Relaxed point defects in BiRbO2 (C2/c)

Each is one defect in a periodic cell, named by the atoms that it adds and removes. Nearby atoms may have rearranged, and its site needn't be the most stable one. Unless it was free, the lattice is the bulk crystal's, which may come from another functional.

One O vacancy (Bi12O23Rb12, charge +2), loosely relaxed in r2SCAN:
47
Lattice="3.3389 -8.5101 -4.9622 -3.3389 -8.5101 4.9622 -8.7921 -4.2551 -4.9885" pbc="T T T"
Bi -6.227 -11.92 -8.723
O -6.216 -12.356 -6.391
Bi -7.759 -13.71 -6.327
Rb -3.803 -13.924 -6.236
Rb -7.879 -9.713 -6.238
Rb 0.069 -9.708 -6.217
Bi -3.936 -9.247 -6.222
Rb -7.991 -18.091 -6.086
O -5.561 -16.441 -6.067
O -1.366 -12.354 -6.014
O -5.537 -7.904 -6.025
O -7.951 -4.707 -4.03
O -3.979 -8.955 -3.921
Bi -5.629 -16.145 -3.753
Bi -1.358 -12.095 -3.709
Rb -5.441 -11.514 -3.737
Bi -5.614 -7.661 -3.713
Rb -1.514 -7.398 -3.745
O -3.094 -13.237 -3.553
O -7.198 -9.045 -3.574
O -3.123 -4.811 -3.598
O -7.28 -17.418 -3.534
O 0.94 -9.077 -3.435
O -9.739 -12.176 -1.713
O -5.671 -16.414 -1.45
O -1.571 -3.843 -1.458
O -1.563 -12.283 -1.41
O -5.687 -8.053 -1.433
Bi -3.162 -5.2 -1.355
Bi -3.193 -13.611 -1.252
Rb -3.228 -9.706 -1.296
Bi -7.334 -9.337 -1.287
Rb -7.251 -13.863 -1.242
O -4.791 -12.263 -1.074
O -0.842 -16.508 -1.003
O -0.406 -8.135 -0.545
O -3.251 -13.307 1.039
O -7.46 -9.055 1.039
O -3.188 -5.105 1.062
Rb -0.775 -3.166 1.149
Bi -4.856 -11.966 1.222
Rb -8.888 -11.604 1.246
Bi -1.379 -7.279 1.221
Rb -0.946 -11.56 1.256
Rb -5.156 -7.388 1.255
O -2.723 -8.822 1.369
Bi -2.565 -9.299 3.657

One Bi vacancy (Bi11O24Rb12, charge -3), loosely relaxed in r2SCAN:
47
Lattice="3.3389 -8.5101 -4.9622 -3.3389 -8.5101 4.9622 -8.7921 -4.2551 -4.9885" pbc="T T T"
O -6.458 -12.387 -6.499
Rb -3.977 -13.775 -6.295
Rb -7.807 -9.8 -6.327
Bi -3.863 -9.297 -6.152
O -5.51 -16.485 -6.066
O -1.414 -12.091 -6.107
Rb 0.244 -9.54 -6.107
O -5.494 -7.957 -6.059
O -7.083 -5.713 -4.204
O -3.874 -9.042 -4.001
Bi -5.59 -16.135 -3.765
O -8.06 -13.217 -3.797
Rb -5.617 -11.605 -3.81
Bi -5.616 -7.476 -3.802
Bi -1.51 -11.736 -3.679
Rb -1.431 -7.37 -3.717
Rb -9.618 -7.245 -3.742
O -7.184 -17.456 -3.599
O -7.132 -8.936 -3.564
O -3.115 -4.706 -3.555
O -3.266 -13.344 -3.491
O -0.039 -9.978 -3.274
O -5.632 -16.417 -1.452
O -9.736 -12.185 -1.474
O -1.637 -12.216 -1.42
O -5.694 -7.842 -1.36
O -1.594 -3.698 -1.406
Bi -11.243 -13.678 -1.269
Bi -3.259 -13.56 -1.335
Rb -3.19 -9.573 -1.346
Bi -7.206 -9.26 -1.278
Rb 0.699 -14.033 -1.153
Rb -7.314 -13.854 -1.204
Bi 0.778 -9.44 -1.241
Bi -3.237 -4.996 -1.23
O -4.825 -12.171 -1.063
O -0.728 -7.944 -1.059
O -0.656 -16.612 -0.964
O -3.28 -13.201 1.096
O -7.337 -8.992 1.063
O -3.317 -4.678 1.054
Rb -9.029 -11.598 1.191
Rb -0.841 -11.55 1.236
Bi -0.849 -7.62 1.224
Bi -4.854 -11.868 1.257
O -2.423 -8.972 1.271
Rb -4.846 -7.318 1.308

One Bi vacancy (Bi11O24Rb12, charge -2, atomic moments summing to 0.9 μB), loosely relaxed in r2SCAN:
47
Lattice="3.3389 -8.5101 -4.9622 -3.3389 -8.5101 4.9622 -8.7921 -4.2551 -4.9885" pbc="T T T"
O -6.468 -12.374 -6.489
Rb -3.979 -13.769 -6.308
Rb -7.822 -9.79 -6.347
Bi -3.852 -9.302 -6.183
O -5.517 -16.479 -6.053
O -1.408 -12.06 -6.064
Rb 0.249 -9.525 -6.106
O -5.49 -7.978 -6.059
O -7.008 -5.778 -4.222
O -3.883 -9.037 -3.99
Bi -5.571 -16.129 -3.755
O -8.068 -13.24 -3.832
Rb -5.619 -11.593 -3.808
Bi -5.632 -7.533 -3.814
Bi -1.507 -11.754 -3.678
Rb -1.448 -7.36 -3.712
Rb -9.619 -7.25 -3.741
O -7.167 -17.452 -3.577
O -7.154 -8.972 -3.569
O -3.227 -13.279 -3.511
O -3.134 -4.702 -3.545
O -0.095 -10.037 -3.256
O -9.712 -12.186 -1.477
O -5.626 -16.419 -1.445
O -1.647 -12.193 -1.434
O -5.707 -7.83 -1.405
O -1.587 -3.697 -1.414
Bi -11.239 -13.654 -1.308
Bi -3.265 -13.538 -1.32
Rb -3.191 -9.571 -1.324
Bi -7.22 -9.26 -1.271
Rb -7.32 -13.865 -1.203
Bi 0.78 -9.426 -1.199
Bi -3.233 -4.983 -1.227
Rb 0.708 -14.017 -1.141
O -4.84 -12.167 -1.071
O -0.641 -16.594 -0.97
O -0.745 -7.953 -1.046
O -3.294 -13.206 1.058
O -7.32 -8.983 1.062
O -3.32 -4.685 1.061
Rb -9.008 -11.597 1.198
Rb -0.841 -11.575 1.238
Bi -0.841 -7.612 1.229
Bi -4.872 -11.869 1.25
O -2.413 -8.978 1.318
Rb -4.851 -7.314 1.292

One interstitial O atom (Bi12O25Rb12, charge -2), loosely relaxed in r2SCAN:
49
Lattice="3.3389 -8.5101 -4.9622 -3.3389 -8.5101 4.9622 -8.7921 -4.2551 -4.9885" pbc="T T T"
O -6.391 -12.196 -6.366
Rb 0.194 -9.599 -6.385
Rb -3.864 -13.825 -6.272
Bi -7.938 -13.593 -6.252
Bi -3.938 -9.34 -6.254
Rb -7.857 -18.118 -6.243
O -1.374 -12.121 -6.057
O -5.577 -8.042 -6.107
O -5.666 -16.166 -5.906
O -8.027 -13.329 -3.911
O -4.084 -9.08 -3.915
O -7.977 -4.66 -3.943
O -4.061 -16.966 -3.816
Bi -5.701 -7.742 -3.765
Bi -5.819 -15.878 -3.743
O -3.084 -13.229 -3.698
Bi -9.59 -11.942 -3.746
Bi -1.521 -11.885 -3.714
Bi 2.489 -7.56 -3.717
Rb -1.595 -7.427 -3.708
Rb -9.574 -7.317 -3.695
O -7.206 -17.474 -3.566
Rb -5.587 -11.649 -3.6
O -7.224 -9.118 -3.587
O 0.952 -8.986 -3.561
O -3.069 -4.729 -3.533
O -1.593 -12.329 -1.467
O -5.724 -7.859 -1.479
O -5.754 -16.449 -1.37
O -9.67 -12.213 -1.428
O -1.558 -3.634 -1.362
Bi -2.996 -13.924 -1.327
Rb 0.785 -5.412 -1.279
Bi -11.288 -13.535 -1.209
Rb -3.299 -9.697 -1.235
Bi -3.125 -4.976 -1.242
O -0.732 -16.397 -1.069
Rb -7.316 -13.939 -1.145
O -4.723 -12.763 -1.084
O -0.781 -8.026 -1.045
Bi -7.238 -9.209 -0.921
O -5.691 -10.339 0.279
O -2.842 -13.961 0.826
Bi -4.688 -12.066 1.029
Rb -4.772 -7.395 1.125
O -3.237 -4.699 1.077
Rb -0.939 -11.67 1.207
Rb -8.805 -11.514 1.225
O -2.382 -9.03 1.437

One interstitial Rb atom (Bi12O24Rb13, charge +1), loosely relaxed in r2SCAN:
49
Lattice="3.3389 -8.5101 -4.9622 -3.3389 -8.5101 4.9622 -8.7921 -4.2551 -4.9885" pbc="T T T"
O -4.587 -12.931 -8.828
Bi -6.283 -11.676 -8.69
O -6.37 -12.065 -6.412
Rb -7.859 -17.952 -6.288
Rb -3.913 -13.779 -6.282
Bi -7.906 -13.484 -6.276
Bi -4.043 -9.27 -6.318
O -5.655 -7.969 -6.052
O -5.448 -16.305 -6.039
O -1.457 -12.135 -6.034
Rb -0.423 -9.512 -5.819
O -8.016 -13.214 -3.982
O -4.051 -9.063 -3.977
O -4.015 -17.35 -3.836
Bi -9.556 -11.809 -3.82
Rb -9.528 -7.128 -3.825
Bi -5.624 -16.011 -3.728
Bi -1.583 -11.82 -3.682
Rb -5.588 -11.593 -3.738
Bi -5.602 -7.68 -3.741
Rb -1.692 -7.36 -3.666
O -7.238 -17.36 -3.616
O -3.058 -13.3 -3.647
O 0.983 -8.852 -3.575
O -3.182 -4.895 -3.614
O -7.235 -8.99 -3.511
O -1.615 -3.382 -1.68
O -1.688 -12.293 -1.463
O -9.534 -11.918 -1.465
O -5.829 -16.371 -1.44
Bi -3.067 -13.883 -1.442
O -5.577 -8.019 -1.44
Rb -7.424 -13.955 -1.326
O -4.861 -12.805 -1.323
Rb -3.156 -9.637 -1.287
Rb 0.745 -5.29 -1.251
Bi -3.077 -4.8 -1.298
Bi -7.284 -9.235 -1.24
Bi -11.057 -13.286 -1.102
O -0.78 -7.963 -1.1
O -0.595 -16.241 -1.048
Bi -4.866 -12.268 0.788
Rb -4.599 -6.79 0.818
O -3.276 -13.607 0.879
O -3.154 -4.403 1.031
Rb -0.933 -11.541 1.197
Rb -8.819 -11.422 1.249
O -2.362 -8.87 1.459
Rb -4.913 -9.447 2.074

One interstitial Bi atom (Bi13O24Rb12, charge +3), loosely relaxed in r2SCAN:
49
Lattice="3.3389 -8.5101 -4.9622 -3.3389 -8.5101 4.9622 -8.7921 -4.2551 -4.9885" pbc="T T T"
O -6.549 -12.134 -6.467
Rb -4.437 -13.87 -6.288
Rb -0.062 -10.003 -6.173
Rb -7.77 -9.543 -6.225
Bi -3.966 -9.291 -6.156
Rb -7.992 -18.191 -6.061
O -5.617 -16.549 -6.025
O -5.442 -7.792 -5.955
O -8.056 -12.974 -3.888
Rb -1.379 -7.455 -3.946
O -8.131 -4.714 -3.891
O -2.953 -12.839 -3.762
Rb -5.609 -11.453 -3.755
O -3.934 -8.844 -3.845
Bi 2.262 -7.796 -3.798
Rb -9.586 -7.408 -3.784
Bi -5.496 -7.445 -3.769
Bi -5.642 -16.273 -3.686
Rb -9.576 -15.745 -3.675
O -0.041 -12.956 -3.712
O -2.85 -4.968 -3.705
O 0.774 -9.309 -3.51
O -7.066 -8.787 -3.5
O -7.322 -17.503 -3.446
Bi -1.347 -11.366 -3.363
O -1.422 -3.6 -1.699
Bi -2.625 -5.264 -1.626
O -5.601 -16.621 -1.447
Rb -7.257 -13.837 -1.371
O -9.75 -12.134 -1.368
O -1.696 -11.88 -1.373
Bi -3.004 -13.581 -1.328
O -4.743 -12.484 -1.257
Bi -7.238 -9.183 -1.259
O -4.634 -4.486 -1.281
Bi -11.225 -13.617 -1.157
Rb -3.254 -9.346 -1.222
O -0.854 -16.706 -1.059
Bi 0.653 -9.165 -1.105
O -0.879 -7.717 -1.057
O -5.794 -7.581 -1.104
Bi -4.964 -5.762 0.342
O -3.096 -13.342 0.85
Bi -4.705 -12.005 0.926
O -7.565 -9.265 1.056
Rb -9.014 -11.717 1.307
Bi -0.944 -7.516 1.371
O -2.344 -9.061 1.482
Rb -4.999 -8.711 1.494

One interstitial Bi atom (Bi13O24Rb12, charge +2, atomic moments summing to 0.7 μB), loosely relaxed in r2SCAN:
49
Lattice="3.3389 -8.5101 -4.9622 -3.3389 -8.5101 4.9622 -8.7921 -4.2551 -4.9885" pbc="T T T"
O -6.475 -12.072 -6.459
Rb -4.375 -13.887 -6.298
Rb -7.839 -9.536 -6.227
Bi -3.961 -9.29 -6.157
Rb -7.962 -18.17 -6.112
Rb -0.06 -10.044 -6.113
O -5.589 -16.538 -6.034
O -5.455 -7.819 -5.953
Rb -1.367 -7.443 -3.95
O -8.029 -13.018 -3.935
O -8.064 -4.687 -3.898
Rb -5.594 -11.441 -3.757
O -3.939 -8.843 -3.848
Bi 2.387 -7.678 -3.795
O -2.963 -4.917 -3.769
Bi -5.605 -16.287 -3.698
Rb -9.567 -15.768 -3.652
O -0.11 -12.863 -3.71
O -2.929 -12.644 -3.655
Bi -5.522 -7.469 -3.728
O -7.299 -17.504 -3.461
O 0.884 -9.133 -3.55
O -7.114 -8.812 -3.533
Bi -1.353 -11.271 -3.198
Bi -2.783 -5.38 -1.683
O -1.561 -3.711 -1.639
O -5.584 -16.629 -1.45
Rb -7.248 -13.878 -1.41
Bi -3.063 -13.544 -1.35
O -9.705 -12.142 -1.401
Bi -7.256 -9.246 -1.301
O -4.767 -4.604 -1.326
Bi -11.195 -13.598 -1.157
O -4.786 -12.417 -1.226
O -1.696 -11.912 -1.232
Rb -3.287 -9.333 -1.198
Bi 0.752 -9.159 -1.167
O -5.738 -7.742 -1.217
O -0.783 -16.629 -1.057
O -0.848 -7.797 -1.079
Bi -4.999 -5.756 0.433
O -3.178 -13.393 0.876
Bi -4.75 -12.021 0.978
O -7.543 -9.294 1.04
Rb -0.832 -3.127 1.186
Rb -8.948 -11.735 1.286
Bi -0.928 -7.558 1.307
O -2.324 -9.098 1.483
Rb -4.997 -8.69 1.516

O in place of one Rb atom (Bi12O25Rb11, charge +1), loosely relaxed in r2SCAN:
48
Lattice="3.3389 -8.5101 -4.9622 -3.3389 -8.5101 4.9622 -8.7921 -4.2551 -4.9885" pbc="T T T"
Bi -6.189 -12.058 -8.755
O -6.229 -12.255 -6.449
Rb -7.752 -9.406 -6.334
Rb -3.959 -14.062 -6.238
Bi -7.928 -13.46 -6.127
O -1.564 -12.461 -6.057
Rb 0.158 -9.68 -6.125
Bi -3.811 -9.372 -6.131
O -5.496 -16.656 -6.008
O -5.35 -7.992 -5.88
O -8.002 -4.964 -4.063
O -7.907 -12.989 -3.926
Bi -1.591 -11.98 -3.814
Rb -5.484 -11.554 -3.761
O -3.82 -9.048 -3.806
Rb -9.617 -7.437 -3.754
Bi -5.541 -16.364 -3.719
Bi -9.528 -11.683 -3.716
Rb -1.47 -7.338 -3.703
Bi -5.442 -7.732 -3.633
O -3.2 -13.37 -3.549
O -7.105 -9.03 -3.523
O 0.934 -9.035 -3.467
O -3.195 -4.943 -3.548
O -7.073 -17.749 -3.437
O -1.665 -12.233 -1.566
O -9.624 -12.19 -1.485
O -1.734 -3.711 -1.515
O -5.538 -16.564 -1.413
Rb -7.295 -14.012 -1.383
O -5.593 -8.116 -1.374
Bi -3.245 -13.548 -1.343
Bi -7.206 -9.449 -1.263
Bi -3.209 -5.184 -1.249
O -0.754 -16.598 -1.08
Rb 0.682 -13.754 -1.081
Rb -3.011 -9.757 -1.054
O -4.843 -12.23 -1.044
O -0.658 -7.763 -1.005
O -7.264 -9.186 1.044
O -3.282 -4.751 1.036
O -3.282 -13.048 1.109
Rb -8.975 -11.764 1.22
Bi -5.169 -11.839 1.216
Rb -4.908 -7.342 1.247
O -2.421 -8.656 1.396
O -2.841 -11.68 1.497
Bi -2.422 -9.321 3.511

O in place of one Rb atom (Bi12O25Rb11, charge -1), loosely relaxed in r2SCAN:
48
Lattice="3.3389 -8.5101 -4.9622 -3.3389 -8.5101 4.9622 -8.7921 -4.2551 -4.9885" pbc="T T T"
O -6.325 -12.469 -6.559
Rb -7.694 -9.443 -6.558
Rb -3.863 -13.933 -6.188
Rb 0.003 -9.691 -6.215
Bi -3.871 -9.141 -6.213
O -1.531 -12.228 -6.082
O -5.477 -16.468 -6.019
Bi -8.057 -13.621 -6.05
O -5.417 -7.755 -5.956
O -7.896 -4.982 -3.991
O -7.948 -12.962 -3.917
O -3.883 -8.849 -3.864
Rb -5.501 -11.472 -3.843
Bi 2.468 -8.169 -3.779
Bi -5.497 -16.08 -3.731
Bi -1.584 -11.863 -3.749
Bi -9.617 -11.689 -3.747
Bi -5.518 -7.554 -3.676
Rb -1.425 -7.213 -3.707
O -3.173 -13.205 -3.551
O -3.261 -4.651 -3.593
O -7.028 -17.439 -3.49
O 0.771 -9.315 -3.487
O -7.073 -8.971 -3.535
Bi -11.134 -13.681 -1.47
O -9.714 -12.138 -1.477
O -1.665 -12.033 -1.476
O -1.693 -3.644 -1.478
O -5.578 -16.331 -1.407
O -5.614 -7.932 -1.354
Rb -7.243 -13.81 -1.34
Bi -3.254 -5.031 -1.3
Bi -3.218 -13.405 -1.154
Rb -3.161 -9.568 -1.19
Bi -7.199 -9.291 -1.227
O -4.864 -12.07 -1.117
O -0.726 -7.871 -1.038
Rb 0.602 -13.719 -0.941
O -1.107 -14.722 1.05
O -3.472 -13.06 1.04
O -3.345 -4.739 1.027
O -7.26 -8.941 1.068
Bi -5.048 -11.753 1.185
Rb -9.033 -11.531 1.201
Rb -0.824 -3.317 1.219
O -2.446 -8.772 1.398
Rb -4.891 -7.255 1.364
O -4.14 -8.374 3.956

O in place of one Rb atom (Bi12O25Rb11, charge -3), loosely relaxed in r2SCAN:
48
Lattice="3.3389 -8.5101 -4.9622 -3.3389 -8.5101 4.9622 -8.7921 -4.2551 -4.9885" pbc="T T T"
O -6.515 -12.255 -6.4
Rb -7.83 -9.515 -6.396
Rb 0.041 -9.787 -6.261
Rb -4.137 -14.04 -6.21
Bi -3.844 -9.297 -6.172
O -1.557 -12.355 -6.037
O -5.411 -7.933 -5.987
Bi -8.04 -13.526 -5.666
O -6.502 -14.576 -4.462
Bi -5.418 -16.348 -3.852
O -8.207 -4.913 -3.943
O -8.152 -12.508 -3.763
Rb -5.522 -11.611 -3.827
O -3.965 -9.034 -3.81
Bi -1.61 -11.993 -3.745
O -7.18 -8.973 -3.698
Bi 2.267 -7.891 -3.709
Bi -5.567 -7.677 -3.688
O -3.205 -13.331 -3.619
O 0.783 -9.309 -3.555
Rb -1.525 -7.447 -3.613
O -3.228 -4.833 -3.574
O -7.033 -17.638 -3.464
Rb -7.367 -13.975 -1.566
O -1.763 -12.279 -1.466
O -9.925 -12.058 -1.36
O -5.691 -8.144 -1.434
O -1.711 -3.817 -1.42
O -5.607 -16.465 -1.318
Bi -3.34 -13.642 -1.265
Bi -7.167 -9.667 -1.323
Bi -3.284 -5.19 -1.276
O -0.957 -16.593 -1.102
O -4.911 -12.245 -1.11
Rb -3.108 -9.694 -1.137
O -8.83 -8.4 -1.067
Rb 0.601 -13.788 -0.949
O -1.01 -7.582 -0.869
O -7.035 -9.698 0.839
O -3.452 -13.431 0.974
O -3.373 -4.87 1.074
Bi -4.984 -11.981 1.199
Rb -9.055 -11.767 1.245
Rb -5.087 -7.419 1.219
Bi -1.147 -7.182 1.251
Rb -0.903 -3.213 1.322
O -2.586 -8.729 1.42
Bi -2.583 -9.276 3.599

O in place of one Rb atom (Bi12O25Rb11, charge -2, atomic moments summing to 0.9 μB), loosely relaxed in r2SCAN:
48
Lattice="3.3389 -8.5101 -4.9622 -3.3389 -8.5101 4.9622 -8.7921 -4.2551 -4.9885" pbc="T T T"
O -6.274 -12.143 -6.486
Rb -7.711 -9.464 -6.54
Rb -3.965 -13.913 -6.219
Bi -7.882 -13.432 -6.107
O -1.535 -12.329 -6.082
Rb 0.017 -9.665 -6.106
Bi -3.857 -9.224 -6.121
O -5.528 -16.532 -6.008
O -5.401 -7.832 -5.924
O -7.814 -5.106 -4.112
Bi 2.576 -7.952 -4
O -7.886 -12.903 -3.867
O -3.861 -8.854 -3.812
Bi -5.589 -16.176 -3.723
Bi -1.625 -11.938 -3.746
Bi -9.571 -11.665 -3.697
Rb -5.47 -11.463 -3.738
Rb -1.347 -7.217 -3.724
Bi -5.508 -7.552 -3.645
O -3.189 -13.293 -3.522
O 0.969 -9.208 -3.475
O -7.072 -8.954 -3.529
O -3.15 -4.73 -3.544
O -7.094 -17.592 -3.449
Bi -11.001 -13.802 -1.46
O -9.667 -12.145 -1.454
O -1.663 -12.033 -1.481
O -5.608 -16.39 -1.397
O -1.703 -3.689 -1.386
Rb -7.198 -13.829 -1.312
O -5.652 -7.926 -1.321
Bi -3.226 -5.102 -1.256
Bi -7.21 -9.32 -1.229
Rb -3.07 -9.527 -1.145
Rb 0.591 -13.716 -1.021
Bi -3.245 -13.318 -0.981
O -0.641 -7.762 -1.044
O -4.988 -11.875 -0.949
O -2.05 -14.934 -0.038
O -3.337 -12.673 1.117
O -7.328 -9.011 1.092
O -3.357 -4.776 1.079
Rb -9.012 -11.626 1.218
Rb -0.831 -3.208 1.234
Bi -5.115 -11.632 1.286
O -2.359 -8.767 1.383
Rb -4.918 -7.304 1.473
O -4.071 -8.649 3.806

O in place of one Bi atom (Bi11O25Rb12, charge +1), loosely relaxed in r2SCAN:
48
Lattice="3.3389 -8.5101 -4.9622 -3.3389 -8.5101 4.9622 -8.7921 -4.2551 -4.9885" pbc="T T T"
O -6.581 -12.438 -7.843
O -6.53 -12.555 -6.353
Rb -3.9 -13.858 -6.302
Bi -3.797 -9.326 -6.184
Rb 0.254 -9.397 -6.125
O -5.601 -16.471 -6.016
O -1.463 -12.063 -6.029
O -5.598 -8.196 -5.982
O -6.454 -5.998 -4.03
O -8.078 -13.28 -3.948
O -3.942 -8.78 -3.899
Bi -5.813 -7.894 -3.837
Rb -9.544 -7.276 -3.793
Bi -5.61 -16.105 -3.711
Bi -1.542 -11.775 -3.742
Rb -5.629 -11.719 -3.74
Rb -1.508 -7.198 -3.723
Rb -9.721 -15.929 -3.598
O -3.118 -13.141 -3.585
O -7.344 -9.26 -3.599
O -3.15 -4.623 -3.529
O -7.172 -17.484 -3.45
O 1.099 -9.014 -3.263
O -5.829 -7.951 -1.642
O -9.718 -12.099 -1.544
Rb 0.87 -5.687 -1.479
O -1.585 -3.567 -1.454
O -5.654 -16.382 -1.409
O -1.668 -12.03 -1.414
O -0.713 -16.314 -1.289
Bi -3.214 -13.46 -1.251
Bi -3.195 -4.896 -1.252
Rb -3.376 -9.586 -1.245
Bi -7.391 -9.342 -1.195
Rb -7.427 -13.912 -1.114
Rb 0.674 -13.866 -1.128
O -4.874 -12.178 -1.091
Bi 0.514 -9.621 -1.078
O -0.9 -8.122 -1.079
O -3.325 -13.152 1.028
O -7.324 -8.913 1.041
Rb -4.894 -7.187 1.097
O -3.26 -4.575 1.066
Bi -4.907 -11.791 1.213
Rb -9.01 -11.672 1.221
Bi -0.87 -7.609 1.207
O -2.401 -9.054 1.382
Bi -2.587 -9.18 3.562

O in place of one Bi atom (Bi11O25Rb12, charge -1), loosely relaxed in r2SCAN:
48
Lattice="3.3389 -8.5101 -4.9622 -3.3389 -8.5101 4.9622 -8.7921 -4.2551 -4.9885" pbc="T T T"
O -6.684 -12.362 -7.92
O -6.58 -12.447 -6.418
Rb -3.983 -13.826 -6.332
Bi -3.868 -9.334 -6.16
Rb 0.257 -9.497 -6.104
O -5.547 -16.449 -6.031
O -1.473 -12.154 -6.031
O -5.515 -8.013 -6.049
O -7.059 -5.714 -4.228
O -8.037 -13.149 -3.983
O -3.866 -9.105 -4.005
Rb -5.612 -11.513 -3.753
Bi -5.612 -7.5 -3.818
Rb -1.537 -7.273 -3.763
Bi -5.576 -16.135 -3.724
Bi -1.526 -11.85 -3.743
Rb -9.557 -7.299 -3.741
O -7.193 -17.421 -3.579
O -3.166 -13.136 -3.573
O -7.152 -8.938 -3.563
O -3.177 -4.7 -3.555
O 1.046 -9.017 -3.289
O -9.673 -12.253 -1.551
O -5.632 -16.456 -1.432
O -1.659 -12.129 -1.419
O -5.744 -7.798 -1.361
O -1.624 -3.72 -1.43
Rb -7.318 -13.876 -1.265
Bi -11.244 -13.719 -1.265
Bi -3.252 -13.49 -1.265
Rb -3.379 -9.561 -1.318
Bi -7.244 -9.23 -1.267
Rb 0.879 -5.495 -1.327
Bi -3.253 -5.036 -1.255
Rb 0.694 -14.043 -1.096
O -4.869 -12.171 -1.08
Bi 0.482 -9.497 -1.069
O -0.886 -7.969 -1.121
O -0.597 -16.593 -1.018
O -3.34 -13.199 1.03
O -7.337 -8.998 1.085
O -3.315 -4.752 1.062
Rb -9.047 -11.613 1.181
O -2.39 -9.044 1.247
Bi -4.93 -11.852 1.253
Rb -0.91 -11.671 1.324
Bi -0.945 -7.596 1.274
Rb -4.865 -7.339 1.317

O in place of one Bi atom (Bi11O25Rb12, charge -3), relaxed in r2SCAN:
48
Lattice="3.3389 -8.5101 -4.9622 -3.3389 -8.5101 4.9622 -8.7921 -4.2551 -4.9885" pbc="T T T"
O -6.554 -12.349 -6.373
Rb -4.025 -13.706 -6.271
Rb -7.872 -9.82 -6.31
Bi -3.86 -9.361 -6.222
O -5.498 -16.394 -6.053
O -1.408 -11.992 -6.093
Rb 0.19 -9.477 -6.143
O -5.527 -8.11 -6.046
O -3.91 -9.182 -3.985
O -6.748 -5.682 -3.991
O -7.931 -4.743 -4.011
Rb -9.56 -7.177 -3.764
Bi -5.618 -16.069 -3.737
O -8.177 -13.244 -3.744
Rb -5.67 -11.674 -3.748
Bi -1.509 -11.663 -3.665
Bi -5.552 -7.73 -3.739
Rb -1.451 -7.353 -3.702
O -7.209 -17.404 -3.58
O -3.274 -13.314 -3.488
O -7.179 -9.074 -3.538
O -3.128 -4.715 -3.531
O -0.024 -9.942 -3.275
O -9.867 -12.026 -1.483
O -5.686 -16.404 -1.427
O -1.681 -12.154 -1.397
O -5.656 -8.072 -1.418
O -1.597 -3.648 -1.41
O -0.903 -16.243 -1.26
Bi -3.254 -13.564 -1.34
Rb -3.212 -9.633 -1.28
Rb 0.675 -13.847 -1.175
Bi 0.726 -9.453 -1.201
Bi -7.318 -9.316 -1.24
Bi -3.25 -4.92 -1.215
Rb -7.506 -13.877 -1.111
O -4.883 -12.229 -1.049
O -0.823 -7.997 -1.041
O -3.301 -13.201 1.111
O -7.371 -8.927 1.069
Rb -4.925 -7.178 1.113
O -3.305 -4.583 1.063
Bi -4.882 -11.877 1.229
Rb -9.025 -11.555 1.187
Bi -0.903 -7.578 1.211
Rb -0.926 -11.521 1.324
O -2.521 -8.896 1.325
Bi -2.721 -9.098 3.677

O in place of one Bi atom (Bi11O25Rb12, charge +2, atomic moments summing to 0.9 μB), loosely relaxed in r2SCAN:
48
Lattice="3.3389 -8.5101 -4.9622 -3.3389 -8.5101 4.9622 -8.7921 -4.2551 -4.9885" pbc="T T T"
O -6.589 -12.468 -7.895
O -6.541 -12.503 -6.434
Rb -3.877 -13.873 -6.268
Rb 0.232 -9.411 -6.166
Bi -3.814 -9.308 -6.184
O -5.613 -16.453 -6.012
O -1.457 -12.096 -6.013
O -5.599 -8.153 -5.977
O -8.072 -13.269 -3.964
O -6.506 -5.978 -4.025
O -3.965 -8.774 -3.899
Bi -5.828 -7.867 -3.832
Rb -9.547 -7.282 -3.784
Bi -5.611 -16.1 -3.701
Bi -1.507 -11.792 -3.743
Rb -5.623 -11.688 -3.727
Rb -1.538 -7.199 -3.733
Rb -9.705 -15.949 -3.589
O -7.358 -9.235 -3.602
O -3.1 -13.131 -3.547
O -3.153 -4.631 -3.521
O -7.181 -17.471 -3.447
O 1.075 -8.939 -3.309
O -9.707 -12.116 -1.566
O -5.835 -7.931 -1.64
O -1.575 -3.599 -1.467
O -5.645 -16.388 -1.406
O -1.622 -12.021 -1.418
Rb 0.813 -5.605 -1.424
Rb -3.385 -9.571 -1.256
Bi -3.191 -4.921 -1.257
O -0.702 -16.374 -1.247
Bi -3.18 -13.445 -1.246
Bi -7.403 -9.324 -1.201
Rb -7.425 -13.917 -1.125
Rb 0.693 -13.908 -1.105
O -4.85 -12.183 -1.074
O -0.887 -8.146 -1.108
Bi 0.517 -9.628 -1.037
O -3.312 -13.154 1.021
O -7.329 -8.914 1.037
O -3.242 -4.613 1.05
Rb -4.891 -7.228 1.122
Bi -4.905 -11.807 1.211
Rb -9.015 -11.659 1.219
Bi -0.891 -7.611 1.221
O -2.402 -9.067 1.375
Bi -2.563 -9.223 3.566

O in place of one Bi atom (Bi11O25Rb12, charge -2, atomic moments summing to 0.9 μB), loosely relaxed in r2SCAN:
48
Lattice="3.3389 -8.5101 -4.9622 -3.3389 -8.5101 4.9622 -8.7921 -4.2551 -4.9885" pbc="T T T"
O -6.552 -12.339 -6.361
Rb -4.032 -13.728 -6.296
Rb -7.865 -9.792 -6.331
Rb 0.175 -9.47 -6.154
Bi -3.857 -9.367 -6.234
O -5.497 -16.391 -6.042
O -1.406 -11.999 -5.993
O -5.522 -8.116 -6.041
O -3.893 -9.226 -3.999
O -6.693 -5.671 -4.01
O -7.899 -4.778 -4.021
O -8.196 -13.251 -3.808
Bi -5.6 -16.068 -3.732
Bi -1.473 -11.766 -3.66
Rb -5.676 -11.634 -3.747
Bi -5.531 -7.737 -3.74
Rb -1.525 -7.364 -3.71
Rb -9.557 -7.191 -3.747
O -7.213 -17.364 -3.587
O -3.195 -13.186 -3.515
O -7.176 -9.057 -3.542
O -3.155 -4.654 -3.53
O -0.175 -10.035 -3.295
O -9.851 -12.047 -1.5
O -5.685 -16.402 -1.431
O -1.674 -12.157 -1.407
O -5.654 -8.06 -1.414
O -1.589 -3.651 -1.426
Bi -3.263 -13.539 -1.282
Rb -3.196 -9.622 -1.298
O -0.901 -16.27 -1.231
Bi -7.312 -9.309 -1.242
Bi -3.228 -4.934 -1.231
Rb -7.521 -13.868 -1.123
Rb 0.689 -13.881 -1.137
O -4.885 -12.211 -1.06
Bi 0.719 -9.403 -1.111
O -0.817 -7.948 -1.056
O -3.321 -13.209 1.039
O -7.37 -8.943 1.073
Rb -4.938 -7.209 1.137
O -3.271 -4.66 1.066
Bi -4.892 -11.844 1.221
Rb -9.033 -11.548 1.201
Bi -0.929 -7.551 1.224
Rb -0.93 -11.526 1.349
O -2.53 -8.875 1.312
Bi -2.716 -9.116 3.677
